Relaxed structures from a DFT study of one Ru atom on free-standing monolayer 1H-MoS2 with one S vacancy in the upper face, at 6% biaxial tension

They can include metastable forms and reference structures, such as a clean host or a free molecule. Learned potentials proposed many of the starting structures, and made any amorphous part.

A slab (Mo27RuS53, net moment 4 μB), relaxed in r2SCAN+rVV10:
81
Lattice="15.1323 8.7367 0 -15.1323 8.7367 0 0 0 17" pbc="T T F"
S -5.042 2.941 6.428
S 5.062 2.934 6.415
S -1.693 3.045 6.367
S 1.714 3.014 6.37
S -10.043 5.823 6.414
S -6.703 5.839 6.415
S 6.709 5.839 6.412
S 10.053 5.816 6.427
S -3.359 5.882 6.411
S 0.011 5.883 6.414
S 3.373 5.872 6.405
S -11.675 8.732 6.37
S -8.371 8.74 6.405
S 11.704 8.742 6.392
S -5.032 8.754 6.419
S -1.672 8.768 6.418
S 1.695 8.767 6.415
S 5.055 8.757 6.419
S 8.386 8.756 6.415
S -6.732 11.646 6.412
S -3.367 11.639 6.415
S 3.404 11.642 6.411
S 0.015 11.654 6.428
S 6.746 11.659 6.418
S -1.72 14.52 6.392
S 1.78 14.503 6.367
S 0.017 0.022 6.709
Mo -1.813 1.135 7.822
Mo 1.859 1.086 7.823
Mo 0.066 15.354 7.821
Mo -6.715 3.906 7.92
Mo 0.011 3.946 7.908
Mo 3.377 3.94 7.907
Mo 6.73 3.897 7.913
Mo -3.359 3.956 7.914
Mo -11.72 6.792 7.907
Mo -8.374 6.805 7.914
Mo -5.033 6.822 7.921
Mo -1.674 6.84 7.917
Mo 1.697 6.837 7.914
Mo 5.043 6.818 7.918
Mo 8.364 6.818 7.917
Mo 11.741 6.79 7.903
Mo -10.042 9.709 7.907
Mo -6.717 9.713 7.918
Mo -3.357 9.72 7.927
Mo 0.015 9.723 7.92
Mo 3.381 9.722 7.921
Mo 6.729 9.724 7.927
Mo 10.053 9.719 7.929
Mo -5.057 12.589 7.916
Mo -1.699 12.601 7.929
Mo 1.736 12.605 7.914
Mo 5.076 12.622 7.917
S -5.034 2.946 9.411
S 1.703 2.944 9.39
S 5.049 2.927 9.401
S -1.671 2.98 9.396
S -10.051 5.831 9.41
S -6.707 5.842 9.423
S 6.704 5.834 9.419
S 10.048 5.813 9.399
S -3.354 5.873 9.424
S 0.014 5.872 9.41
S 3.368 5.86 9.419
S -8.384 8.741 9.419
S 8.391 8.747 9.428
S -11.742 8.757 9.39
S -5.038 8.752 9.425
S -1.668 8.762 9.426
S 1.696 8.762 9.423
S 5.05 8.752 9.425
S 11.791 8.773 9.408
S -6.738 11.644 9.419
S -3.372 11.648 9.427
S 0.024 11.659 9.411
S 3.399 11.65 9.424
S 6.744 11.666 9.426
S -1.65 14.579 9.408
S 1.735 14.555 9.396
Ru 11.741 6.79 10.633

A slab (Mo27RuS53), relaxed in r2SCAN+rVV10:
81
Lattice="15.1323 8.7367 0 -15.1323 8.7367 0 0 0 17" pbc="T T F"
S 1.734 3.151 6.91
S -1.863 14.395 6.91
S 3.402 5.942 7.021
S -11.626 8.738 7.028
S -3.446 11.554 7.021
S -10.044 11.67 7.05
S 1.751 14.433 7.029
S -5.033 2.905 7.097
S -1.693 2.917 7.07
S -10.045 5.798 7.076
S -6.714 5.802 7.078
S -3.367 5.811 7.071
S 6.738 5.844 7.051
S 10.051 5.808 7.053
S -0.005 5.864 7.053
S -8.378 8.726 7.073
S -5.063 8.693 7.064
S -1.693 8.714 7.051
S 8.415 8.745 7.07
S 11.758 8.742 7.07
S 1.694 8.756 7.051
S 5.071 8.773 7.064
S -6.737 11.626 7.051
S 0.002 11.598 7.05
S 3.386 11.627 7.073
S 6.749 11.648 7.078
S -15.062 8.695 7.595
Mo 1.972 1.297 8.401
Mo -0.139 15.115 8.401
Mo 0.029 3.922 8.534
Mo 6.745 3.901 8.55
Mo 3.403 4.018 8.499
Mo 1.702 6.837 8.545
Mo -0.007 9.68 8.55
Mo -1.779 12.515 8.499
Mo -5.071 12.58 8.546
Mo -3.383 15.486 8.534
Mo -1.78 1.026 8.597
Mo -6.713 3.875 8.588
Mo -3.35 3.895 8.589
Mo -11.702 6.755 8.584
Mo -8.381 6.779 8.58
Mo -5.043 6.772 8.579
Mo -1.688 6.798 8.56
Mo 5.069 6.839 8.554
Mo 8.4 6.798 8.56
Mo -10.041 9.714 8.568
Mo -6.72 9.692 8.572
Mo -3.389 9.662 8.554
Mo 3.377 9.709 8.572
Mo 6.745 9.716 8.579
Mo 10.083 9.688 8.589
Mo 1.698 12.573 8.568
Mo 5.07 12.603 8.58
Ru -14.134 8.16 9.611
S 5.051 2.962 10.021
S 1.766 3.051 10.008
S 0.015 5.846 10.041
S 3.392 5.896 10.048
S -3.412 11.586 10.048
S -0.041 11.616 10.021
S -1.76 14.416 10.008
S -5.056 14.536 10.041
S -5.029 2.902 10.086
S -1.644 2.927 10.083
S -10.049 5.801 10.079
S -6.712 5.811 10.09
S -3.354 5.827 10.082
S 6.733 5.835 10.059
S -11.782 8.738 10.087
S -8.387 8.734 10.076
S -5.048 8.711 10.074
S -1.688 8.723 10.059
S 1.681 8.744 10.062
S 8.408 8.726 10.082
S 11.774 8.695 10.083
S 5.063 8.751 10.074
S -6.733 11.644 10.062
S 3.374 11.631 10.076
S 6.742 11.642 10.09
S 1.673 14.569 10.087

A slab (Mo27RuS53), relaxed in r2SCAN+rVV10:
81
Lattice="15.1323 8.7367 0 -15.1323 8.7367 0 0 0 17" pbc="T T F"
Ru -1.515 0.874 6.475
S -5.043 2.911 7.517
S -1.654 3.03 7.477
S 1.744 2.999 7.472
S -10.051 5.802 7.511
S -6.705 5.816 7.512
S 6.736 5.809 7.514
S -3.359 5.86 7.511
S 0.037 5.871 7.518
S 3.399 5.851 7.509
S -11.651 8.711 7.466
S -8.356 8.715 7.506
S -5.029 8.727 7.514
S -1.664 8.733 7.514
S 1.71 8.74 7.513
S 5.059 8.726 7.514
S 8.377 8.713 7.511
S 11.68 8.652 7.477
S -10.045 11.646 7.517
S -6.716 11.621 7.513
S -3.368 11.602 7.508
S 0.023 11.61 7.517
S 3.406 11.614 7.506
S 6.742 11.634 7.511
S -5.067 14.504 7.518
S -1.726 14.461 7.471
S 1.762 14.469 7.466
S -15.124 8.731 7.959
Mo -13.226 9.806 8.914
Mo 0.026 15.286 8.912
Mo -1.939 1.118 8.976
Mo -6.715 3.876 9.008
Mo -3.371 3.934 9.009
Mo 0.065 3.94 9.011
Mo 3.406 3.918 9.008
Mo -11.729 6.77 9.007
Mo -8.374 6.78 9.012
Mo -5.033 6.799 9.018
Mo -1.665 6.81 9.015
Mo 1.719 6.819 9.017
Mo 5.067 6.793 9.019
Mo 8.401 6.772 9.015
Mo -10.02 9.683 9.009
Mo -6.703 9.688 9.019
Mo -3.35 9.687 9.019
Mo 0.023 9.689 9.015
Mo 3.389 9.696 9.019
Mo 6.727 9.694 9.018
Mo 10.039 9.687 9.008
Mo -8.381 12.607 9.015
Mo -5.046 12.574 9.017
Mo -1.691 12.563 9.007
Mo 1.735 12.571 9.008
Mo 5.072 12.597 9.012
Mo -3.381 15.445 9.011
S -5.038 2.907 10.505
S 1.738 2.917 10.499
S -1.664 2.981 10.507
S -10.061 5.807 10.507
S -6.708 5.811 10.517
S -3.356 5.848 10.52
S 3.396 5.838 10.522
S 6.738 5.808 10.522
S 0.036 5.859 10.513
S -11.726 8.734 10.494
S -8.369 8.714 10.522
S -5.029 8.725 10.525
S -1.662 8.732 10.522
S 1.708 8.741 10.525
S 5.06 8.727 10.524
S 8.388 8.717 10.519
S 11.717 8.685 10.507
S -10.058 11.639 10.505
S -6.717 11.622 10.525
S -3.358 11.611 10.522
S 0.022 11.626 10.504
S 3.4 11.625 10.522
S 6.745 11.639 10.517
S -5.057 14.511 10.513
S -1.658 14.508 10.498
S 1.704 14.522 10.494

A slab (Mo27RuS53, net moment 2 μB), relaxed in r2SCAN+rVV10:
81
Lattice="15.1323 8.7367 0 -15.1323 8.7367 0 0 0 17" pbc="T T F"
S -5.029 2.902 6.915
S -1.644 2.928 6.917
S -10.048 5.8 6.922
S -6.712 5.811 6.912
S -3.354 5.828 6.919
S 6.733 5.835 6.941
S -11.78 8.738 6.912
S -8.386 8.734 6.925
S -5.049 8.71 6.927
S -1.688 8.723 6.942
S 1.681 8.744 6.939
S 8.407 8.726 6.919
S 11.774 8.695 6.917
S 5.063 8.752 6.927
S -6.734 11.643 6.939
S 3.375 11.63 6.925
S 6.743 11.642 6.911
S 1.674 14.567 6.912
S 5.051 2.963 6.979
S 1.767 3.052 6.991
S 0.015 5.847 6.959
S 3.392 5.897 6.952
S -3.412 11.585 6.952
S -0.042 11.616 6.979
S -1.761 14.415 6.991
S -5.057 14.535 6.959
Ru -14.132 8.158 7.389
Mo -1.78 1.027 8.403
Mo -6.713 3.875 8.414
Mo -3.349 3.895 8.412
Mo -11.702 6.755 8.415
Mo -8.38 6.779 8.421
Mo -5.043 6.772 8.423
Mo -1.688 6.798 8.441
Mo 5.07 6.839 8.447
Mo 8.4 6.798 8.441
Mo -10.041 9.715 8.432
Mo -6.72 9.692 8.429
Mo -3.389 9.662 8.447
Mo 3.377 9.709 8.429
Mo 6.745 9.716 8.422
Mo 10.083 9.688 8.412
Mo 1.698 12.573 8.431
Mo 5.07 12.603 8.421
Mo 0.029 3.923 8.465
Mo 6.745 3.901 8.451
Mo 3.403 4.019 8.501
Mo 1.701 6.837 8.455
Mo -0.007 9.68 8.451
Mo -1.78 12.515 8.501
Mo -5.071 12.58 8.455
Mo -3.384 15.485 8.465
Mo 1.973 1.298 8.597
Mo -0.139 15.114 8.596
S -15.062 8.695 9.402
S -5.033 2.904 9.904
S -1.692 2.918 9.93
S -10.046 5.799 9.925
S -6.714 5.802 9.923
S -3.367 5.811 9.931
S 10.051 5.807 9.947
S -0.005 5.864 9.948
S -8.378 8.726 9.928
S -5.063 8.693 9.937
S 8.415 8.745 9.93
S 11.758 8.742 9.93
S 5.071 8.773 9.937
S 3.385 11.628 9.928
S 6.749 11.648 9.923
S 6.738 5.844 9.95
S 3.402 5.942 9.98
S -11.626 8.739 9.97
S -1.693 8.714 9.95
S 1.694 8.756 9.95
S -6.737 11.626 9.95
S -3.446 11.554 9.98
S 0.002 11.598 9.95
S -10.045 11.671 9.95
S 1.75 14.434 9.97
S 1.733 3.151 10.089
S -1.863 14.395 10.088

A slab (Mo27RuS53), relaxed in r2SCAN+rVV10:
81
Lattice="15.1323 8.7367 0 -15.1323 8.7367 0 0 0 17" pbc="T T F"
S -1.717 3.013 7.009
S 1.716 3.013 7.01
S -6.722 5.826 7.026
S 6.72 5.827 7.025
S -3.38 5.857 7.03
S -0.001 5.861 7.049
S 3.379 5.859 7.029
S -11.616 8.711 6.953
S -8.335 8.724 7.011
S -5.029 8.733 7.031
S -1.681 8.735 7.041
S 1.679 8.736 7.041
S 5.027 8.735 7.03
S 8.332 8.724 7.01
S 11.61 8.709 6.95
S -6.712 11.642 7.023
S -3.38 11.613 7.027
S -0.001 11.615 7.045
S 3.378 11.615 7.028
S 6.711 11.643 7.024
S -10.047 11.664 7.022
S 10.045 11.665 7.023
S -5.063 14.541 7.029
S -1.722 14.465 6.986
S 1.721 14.465 6.986
S 5.061 14.542 7.03
S -0.001 17.457 7.472
Mo -13.148 9.807 8.448
Mo 13.143 9.805 8.443
Mo -3.406 3.928 8.524
Mo 0 3.942 8.542
Mo 3.406 3.93 8.523
Mo -8.386 6.795 8.524
Mo -5.048 6.804 8.537
Mo -1.694 6.81 8.544
Mo 1.693 6.811 8.544
Mo 5.047 6.805 8.536
Mo 8.383 6.794 8.523
Mo -9.991 9.697 8.504
Mo -6.697 9.703 8.531
Mo -3.364 9.697 8.542
Mo -0.001 9.693 8.545
Mo 3.362 9.698 8.542
Mo 6.695 9.704 8.531
Mo 9.987 9.696 8.503
Mo -8.384 12.624 8.523
Mo -5.051 12.599 8.528
Mo -1.715 12.574 8.529
Mo 1.712 12.575 8.53
Mo 5.049 12.6 8.529
Mo 8.383 12.624 8.524
Mo -0.001 15.284 8.472
Mo -3.381 15.51 8.511
Mo 3.378 15.51 8.512
Ru -0.005 0.242 9.7
S -1.716 2.936 10.014
S 1.719 2.941 10.015
S -6.731 5.822 10.032
S -3.384 5.84 10.043
S 3.383 5.842 10.042
S 6.729 5.822 10.031
S -0.001 5.852 10.042
S -11.679 8.731 10.01
S -8.359 8.728 10.032
S -5.038 8.733 10.044
S -1.685 8.736 10.05
S 1.683 8.737 10.05
S 5.036 8.734 10.043
S 8.356 8.728 10.031
S 11.675 8.73 10.008
S -10.049 11.649 10.011
S -6.718 11.646 10.033
S -3.382 11.629 10.043
S -0.001 11.631 10.029
S 3.379 11.63 10.043
S 6.716 11.646 10.034
S 10.048 11.648 10.011
S -1.701 14.532 10.023
S 1.698 14.533 10.023
S -5.053 14.553 10.013
S 5.051 14.554 10.014

A slab (Mo27RuS53, net moment 2 μB), relaxed in r2SCAN+rVV10:
81
Lattice="15.1323 8.7367 0 -15.1323 8.7367 0 0 0 17" pbc="T T F"
S -11.568 8.631 6.842
S 1.761 2.991 6.988
S 6.65 5.742 7.026
S -6.646 5.752 7.009
S 3.372 5.803 7.021
S -3.312 5.994 6.962
S 0.043 5.998 6.974
S 8.201 8.573 6.984
S -8.319 8.681 6.972
S 5.001 8.694 7.024
S -5.016 8.772 7.001
S -1.652 8.839 7.009
S 1.703 8.791 7.01
S -10.081 11.625 6.996
S -6.742 11.621 7.007
S 3.425 11.629 7
S 6.802 11.599 7.024
S -3.359 11.678 7.019
S 0.027 11.69 7.018
S -5.122 14.497 7.045
S 1.754 14.485 6.956
S 5.144 14.489 6.975
S -1.715 14.576 7.026
S -1.537 3.026 7.149
S 11.549 8.661 7.094
S 10.269 11.517 7.13
S -15.033 8.723 7.258
Mo -11.672 6.744 8.448
Mo -13.138 9.602 8.36
Mo 3.381 3.858 8.513
Mo 0.061 4.188 8.541
Mo -8.331 6.746 8.485
Mo 8.279 6.692 8.547
Mo -5.007 6.842 8.505
Mo 5.006 6.751 8.539
Mo -1.645 6.928 8.519
Mo 1.709 6.86 8.517
Mo -10.011 9.644 8.453
Mo 6.662 9.641 8.534
Mo -6.706 9.69 8.498
Mo 3.373 9.717 8.518
Mo -3.346 9.755 8.514
Mo 0.029 9.771 8.517
Mo -8.434 12.555 8.522
Mo -5.083 12.574 8.526
Mo -1.672 12.639 8.524
Mo 1.759 12.605 8.508
Mo 5.113 12.58 8.501
Mo 8.479 12.562 8.53
Mo 0.126 15.402 8.456
Mo -3.285 4.228 8.559
Mo 9.744 9.425 8.572
Mo -3.464 15.439 8.562
Mo 12.137 10.396 8.667
Ru -0.406 1.646 8.815
S 1.547 2.718 9.973
S 6.641 5.722 10.05
S -10.017 5.789 9.977
S -6.669 5.784 10.001
S 3.34 5.785 10.028
S -11.658 8.654 9.952
S -8.36 8.685 9.984
S 4.986 8.707 10.037
S -5.032 8.771 10.009
S -1.653 8.843 10.024
S 1.703 8.794 10.023
S 10.232 11.543 10.014
S -10.104 11.566 9.997
S -6.748 11.594 10.024
S 3.425 11.648 10.016
S 6.779 11.621 10.019
S -3.358 11.669 10.023
S 0.04 11.696 10.013
S -5.132 14.464 10.046
S -1.62 14.598 9.997
S 1.788 14.552 9.991
S -3.338 6.046 10.08
S 0.052 6.021 10.063
S 8.164 8.568 10.114
S 11.464 8.601 10.129
S -1.664 3.246 10.158

A slab (Mo27RuS53), relaxed in r2SCAN+rVV10:
81
Lattice="15.1323 8.7367 0 -15.1323 8.7367 0 0 0 17" pbc="T T F"
S -1.664 3.246 6.842
S -3.337 6.047 6.919
S 0.053 6.021 6.936
S 8.164 8.569 6.886
S 11.464 8.602 6.872
S 1.547 2.717 7.026
S 6.642 5.722 6.95
S -10.018 5.789 7.024
S -6.669 5.784 6.999
S 3.34 5.785 6.971
S -11.658 8.653 7.048
S -8.36 8.685 7.016
S 4.986 8.708 6.963
S -5.032 8.771 6.991
S -1.653 8.843 6.975
S 1.703 8.794 6.976
S 10.232 11.543 6.986
S -10.104 11.566 7.003
S -6.748 11.594 6.976
S 3.425 11.648 6.984
S 6.778 11.622 6.982
S -3.358 11.67 6.977
S 0.04 11.696 6.987
S -5.132 14.465 6.954
S -1.621 14.599 7.004
S 1.786 14.551 7.01
Ru -0.405 1.648 8.186
Mo 12.138 10.396 8.334
Mo -3.285 4.229 8.441
Mo 9.744 9.425 8.428
Mo -3.465 15.44 8.439
Mo 3.381 3.857 8.487
Mo 0.061 4.189 8.458
Mo -8.332 6.745 8.516
Mo 8.28 6.692 8.453
Mo -5.007 6.842 8.495
Mo 5.006 6.751 8.46
Mo -1.644 6.928 8.48
Mo 1.71 6.86 8.482
Mo -10.011 9.643 8.548
Mo 6.662 9.642 8.467
Mo -6.706 9.69 8.502
Mo 3.373 9.717 8.482
Mo -3.345 9.756 8.485
Mo 0.03 9.771 8.482
Mo -8.434 12.555 8.477
Mo -5.083 12.574 8.474
Mo -1.672 12.639 8.476
Mo 1.759 12.605 8.493
Mo 5.113 12.58 8.5
Mo 8.479 12.562 8.47
Mo 0.125 15.4 8.546
Mo -11.673 6.743 8.553
Mo -13.138 9.601 8.64
S -15.034 8.723 9.742
S -1.537 3.028 9.851
S 11.549 8.661 9.907
S 10.27 11.518 9.871
S 1.761 2.991 10.011
S 6.65 5.742 9.973
S -6.646 5.752 9.992
S 3.372 5.803 9.978
S -3.311 5.994 10.037
S 0.043 5.998 10.026
S 8.201 8.573 10.017
S -8.319 8.681 10.028
S 5.001 8.694 9.976
S -5.015 8.772 9.999
S -1.651 8.839 9.991
S 1.704 8.791 9.989
S -10.082 11.625 10.004
S -6.741 11.621 9.992
S 3.425 11.629 10.001
S 6.802 11.599 9.977
S -3.36 11.677 9.981
S 0.027 11.689 9.982
S -5.122 14.497 9.956
S 1.753 14.484 10.045
S 5.144 14.489 10.026
S -1.715 14.575 9.975
S -11.569 8.63 10.158

A slab (Mo27RuS53), relaxed in r2SCAN+rVV10:
81
Lattice="15.1323 8.7367 0 -15.1323 8.7367 0 0 0 17" pbc="T T F"
S -6.725 5.826 6.95
S 6.723 11.647 6.949
S -5.06 2.921 6.972
S -1.697 2.941 6.979
S 5.062 2.947 6.989
S 1.721 2.995 6.993
S -10.065 5.81 6.957
S -3.371 5.848 6.958
S -0.004 5.834 6.988
S 6.726 5.833 6.965
S 10.077 5.822 6.986
S 3.379 5.872 6.968
S -8.384 8.746 6.957
S -5.052 8.731 6.955
S -1.689 8.73 6.966
S 1.676 8.734 6.968
S 5.044 8.745 6.955
S 8.381 8.731 6.957
S 11.736 8.735 6.978
S -11.732 8.755 6.986
S -3.396 11.61 6.967
S -0.021 11.614 6.988
S 3.366 11.622 6.957
S -6.727 11.653 6.967
S -1.734 14.484 6.99
S 1.685 14.516 6.984
Ru -14.924 8.615 7.303
Mo -1.897 1.095 8.531
Mo -6.739 3.89 8.455
Mo -3.386 3.933 8.472
Mo -0.01 3.908 8.491
Mo 6.74 3.901 8.475
Mo 3.402 3.975 8.498
Mo -11.719 6.765 8.458
Mo -8.389 6.798 8.455
Mo -5.054 6.8 8.458
Mo -1.697 6.81 8.471
Mo 1.691 6.815 8.476
Mo 5.054 6.823 8.468
Mo 8.386 6.8 8.47
Mo 11.742 6.79 8.488
Mo -10.028 9.722 8.476
Mo -6.717 9.705 8.463
Mo -3.382 9.684 8.467
Mo -0.009 9.685 8.475
Mo 3.369 9.7 8.463
Mo 6.716 9.712 8.457
Mo 10.033 9.702 8.471
Mo -1.742 12.538 8.495
Mo -5.057 12.6 8.474
Mo 1.698 12.558 8.475
Mo 5.05 12.602 8.455
Mo 1.918 1.187 8.558
Mo -0.068 15.218 8.554
S -0.016 0.008 9.531
S -5.075 2.929 9.956
S 5.078 2.941 9.977
S -1.745 2.995 10.017
S -10.058 5.806 9.95
S -6.729 5.824 9.959
S 6.726 5.839 9.976
S 10.061 5.818 9.97
S -3.386 5.857 9.973
S -0.009 5.851 9.972
S 3.388 5.895 9.989
S -11.665 8.716 9.991
S -8.371 8.734 9.97
S -5.056 8.724 9.968
S -1.695 8.728 9.976
S 1.685 8.74 9.974
S 8.367 8.739 9.972
S 11.665 8.749 10.016
S 5.049 8.752 9.968
S -6.727 11.644 9.973
S -3.411 11.591 9.988
S -0.009 11.604 9.976
S 3.383 11.618 9.969
S 6.724 11.65 9.959
S -1.783 14.437 10.047
S 1.75 14.479 9.99
S 1.738 3.063 10.051

A slab (Mo27RuS53), relaxed in r2SCAN+rVV10:
81
Lattice="15.1323 8.7367 0 -15.1323 8.7367 0 0 0 17" pbc="T T F"
S 0.003 0.003 6.942
S -1.694 2.937 6.902
S 1.693 2.944 6.905
S 5.043 2.911 6.946
S -6.722 5.821 6.944
S -3.367 5.829 6.942
S -0.003 5.845 6.934
S 3.364 5.832 6.943
S 6.719 5.821 6.947
S 10.075 5.816 6.941
S -11.737 8.73 6.906
S -8.4 8.733 6.944
S -5.046 8.735 6.948
S -1.686 8.744 6.943
S 1.681 8.743 6.943
S 5.042 8.736 6.948
S 8.398 8.732 6.943
S 11.739 8.727 6.906
S -6.731 11.644 6.947
S -3.37 11.645 6.943
S -0.002 11.649 6.942
S 3.365 11.644 6.942
S 6.729 11.642 6.944
S 10.087 11.648 6.943
S -1.702 14.542 6.905
S 1.695 14.542 6.903
S 5.057 14.55 6.937
Mo -1.714 0.991 8.383
Mo 1.709 0.989 8.38
Mo -3.36 3.884 8.437
Mo -0.001 3.89 8.422
Mo 3.356 3.887 8.438
Mo 6.722 3.881 8.449
Mo -11.768 6.793 8.423
Mo -8.403 6.79 8.443
Mo -5.044 6.793 8.448
Mo -1.684 6.803 8.44
Mo 1.679 6.803 8.441
Mo 5.041 6.795 8.449
Mo 8.401 6.793 8.445
Mo 11.77 6.795 8.425
Mo -10.088 9.699 8.438
Mo -6.727 9.704 8.449
Mo -3.366 9.71 8.448
Mo -0.002 9.711 8.445
Mo 3.362 9.71 8.447
Mo 6.725 9.704 8.448
Mo 10.084 9.702 8.437
Mo -5.048 12.615 8.445
Mo -1.687 12.619 8.437
Mo 1.683 12.621 8.437
Mo 5.047 12.614 8.442
Mo 8.408 12.617 8.446
Mo 0 15.493 8.386
S -5.039 2.908 9.94
S -1.649 2.877 9.919
S 1.644 2.883 9.916
S 5.035 2.907 9.941
S -6.725 5.82 9.948
S -3.358 5.821 9.944
S -0.003 5.825 9.931
S 3.354 5.824 9.945
S 6.722 5.822 9.95
S 10.092 5.826 9.936
S -11.813 8.721 9.917
S -8.412 8.73 9.946
S -5.045 8.735 9.95
S -1.683 8.74 9.946
S 1.678 8.74 9.947
S 5.042 8.736 9.95
S 8.409 8.733 9.947
S 11.806 8.731 9.921
S -6.729 11.646 9.95
S 6.727 11.646 9.947
S -3.364 11.653 9.946
S -0.001 11.655 9.939
S 3.361 11.654 9.945
S -1.666 14.596 9.922
S 1.663 14.603 9.922
S 5.04 14.559 9.933
Ru 0.024 0.032 10.098

A slab (Mo27RuS53, net moment 2 μB), relaxed in r2SCAN+rVV10:
81
Lattice="15.1323 8.7367 0 -15.1323 8.7367 0 0 0 17" pbc="T T F"
S -11.538 8.645 6.911
S 11.534 8.646 6.911
S -1.758 3.018 7.03
S 1.754 3.018 7.03
S -6.703 5.809 7.05
S 6.699 5.808 7.05
S -8.286 8.695 7.02
S 8.282 8.695 7.02
S 6.699 11.633 7.05
S 10.045 11.659 7.05
S -3.371 5.838 7.072
S 3.367 5.838 7.072
S -0.002 5.857 7.075
S -5 8.725 7.063
S -1.671 8.741 7.077
S 1.667 8.741 7.077
S 4.996 8.725 7.063
S -6.703 11.633 7.05
S -3.352 11.635 7.069
S -0.002 11.645 7.095
S 3.348 11.635 7.069
S -10.049 11.659 7.05
S -5.079 14.52 7.052
S -1.683 14.532 7.07
S 1.679 14.532 7.07
S 5.074 14.52 7.052
S -0.002 0.065 7.597
Mo -13.023 9.779 8.403
Mo 13.019 9.778 8.403
Mo -11.722 6.783 8.534
Mo -8.362 6.775 8.545
Mo 8.358 6.775 8.545
Mo 11.718 6.783 8.534
Mo -9.951 9.657 8.499
Mo 9.947 9.657 8.499
Mo -8.383 12.61 8.549
Mo 8.379 12.61 8.549
Mo -3.396 3.903 8.568
Mo -0.002 3.945 8.584
Mo 3.392 3.903 8.569
Mo -5.036 6.79 8.571
Mo -1.684 6.809 8.579
Mo 1.68 6.809 8.579
Mo 5.032 6.79 8.571
Mo -6.676 9.691 8.553
Mo -3.346 9.703 8.578
Mo -0.002 9.705 8.586
Mo 3.342 9.703 8.577
Mo 6.672 9.691 8.553
Mo -5.046 12.595 8.559
Mo -1.702 12.608 8.588
Mo 1.697 12.608 8.588
Mo 5.042 12.595 8.559
Mo -0.002 15.402 8.598
Ru -0.002 1.135 9.612
S -10.063 5.809 10.041
S 10.059 5.81 10.041
S -11.606 8.723 10.009
S -8.33 8.708 10.048
S 8.326 8.709 10.048
S 11.602 8.723 10.009
S -10.042 11.612 10.021
S 10.038 11.612 10.021
S -1.68 2.884 10.088
S 1.675 2.885 10.088
S -6.72 5.803 10.061
S -3.374 5.827 10.075
S 3.37 5.827 10.075
S 6.716 5.803 10.061
S -0.002 5.854 10.078
S -5.022 8.729 10.073
S -1.68 8.738 10.089
S 1.676 8.738 10.089
S 5.018 8.729 10.072
S -6.714 11.633 10.059
S -3.373 11.638 10.081
S 3.369 11.638 10.081
S 6.709 11.633 10.058
S -0.002 11.65 10.085
S -1.717 14.569 10.083
S 1.712 14.568 10.083

A slab (Mo27RuS53), relaxed in r2SCAN+rVV10:
81
Lattice="15.1323 8.7367 0 -15.1323 8.7367 0 0 0 17" pbc="T T F"
S 1.658 3.235 6.842
S -0.059 6.01 6.936
S 3.331 6.036 6.919
S -11.471 8.591 6.873
S -8.171 8.558 6.887
S -1.554 2.707 7.026
S -6.648 5.711 6.951
S -3.346 5.774 6.971
S 6.663 5.773 6.999
S 11.652 8.642 7.048
S -4.993 8.696 6.963
S 8.353 8.674 7.016
S -1.71 8.783 6.976
S 1.646 8.833 6.975
S 5.026 8.761 6.991
S -10.238 11.532 6.986
S -6.785 11.611 6.982
S -3.432 11.637 6.984
S 6.741 11.583 6.976
S 10.098 11.555 7.003
S -0.047 11.685 6.988
S 3.351 11.659 6.977
S -5.121 14.514 7.024
S -1.792 14.54 7.01
S 5.125 14.454 6.955
S 1.614 14.588 7.005
Ru 0.399 1.637 8.187
Mo -12.144 10.386 8.335
Mo 3.278 4.218 8.441
Mo -9.75 9.414 8.429
Mo 3.458 15.429 8.44
Mo -3.388 3.846 8.487
Mo -0.068 4.178 8.458
Mo -8.286 6.681 8.454
Mo -5.012 6.74 8.46
Mo 8.325 6.734 8.515
Mo -1.716 6.849 8.482
Mo 5 6.831 8.495
Mo 1.638 6.918 8.48
Mo -6.669 9.631 8.467
Mo 10.005 9.632 8.547
Mo -3.379 9.705 8.483
Mo 3.339 9.745 8.485
Mo 6.699 9.679 8.501
Mo -0.036 9.76 8.483
Mo 8.428 12.544 8.477
Mo -8.485 12.551 8.47
Mo -5.12 12.569 8.5
Mo -1.766 12.594 8.493
Mo 1.665 12.628 8.476
Mo 5.076 12.563 8.474
Mo -0.133 15.39 8.546
Mo 13.132 9.59 8.639
Mo -3.466 15.469 8.552
S 15.027 8.712 9.742
S 1.53 3.017 9.852
S -11.555 8.65 9.908
S -10.276 11.507 9.871
S -1.767 2.979 10.011
S -6.656 5.731 9.973
S 6.64 5.741 9.992
S -3.378 5.792 9.979
S -0.049 5.987 10.026
S 3.305 5.984 10.037
S -8.207 8.562 10.017
S -5.007 8.683 9.976
S 8.312 8.67 10.028
S -1.71 8.78 9.99
S 1.645 8.828 9.991
S 5.009 8.761 9.999
S -6.809 11.588 9.977
S -3.431 11.618 10.001
S 6.735 11.61 9.993
S 10.075 11.614 10.004
S -0.034 11.678 9.982
S 3.353 11.667 9.981
S -5.151 14.478 10.026
S -1.76 14.473 10.045
S 5.116 14.486 9.956
S 1.708 14.564 9.976
S 11.562 8.619 10.158
